Relaxed structures from a DFT study of gaseous TiF3(NH3); name: amminetrifluorotitanium

They can include metastable forms and fragments. An ion may have rearranged or come apart. Learned potentials proposed many of the starting structures.

The neutral form of TiF3(NH3) (3 F, 3 H, 1 N and 1 Ti atoms, doublet), relaxed in ωB97X-D3(BJ):
8
pbc="F F F"
Ti -0.473 0.642 0.841
F -1.637 -0.544 1.553
F -0.798 2.19 -0.035
F 1.194 0.594 1.644
N 0.313 -0.571 -0.809
H 0.266 -0.103 -1.709
H 1.291 -0.741 -0.588
H -0.155 -1.468 -0.897

The cation of TiF3(NH3) (3 F, 3 H, 1 N and 1 Ti atoms, charge +1, singlet), relaxed in ωB97X-D3(BJ):
8
pbc="F F F"
Ti -0.587 0.454 0.747
F -2.034 -0.462 0.752
F -0.756 2.062 0.185
F 0.385 0.28 2.146
N 0.586 -0.459 -0.752
H 0.095 -0.522 -1.647
H 1.451 0.059 -0.929
H 0.861 -1.412 -0.501

The anion of TiF3(NH3) (3 F, 3 H, 1 N and 1 Ti atoms, charge -1, singlet), relaxed in ωB97X-D3(BJ):
8
pbc="F F F"
Ti -1.66 0.357 0.237
F -0.793 -0.807 1.41
F -3.483 0.29 -0.073
F -0.549 1.605 -0.595
N 1.921 -0.334 -0.173
H 1.339 -0.689 0.584
H 1.473 0.541 -0.439
H 1.75 -0.963 -0.951
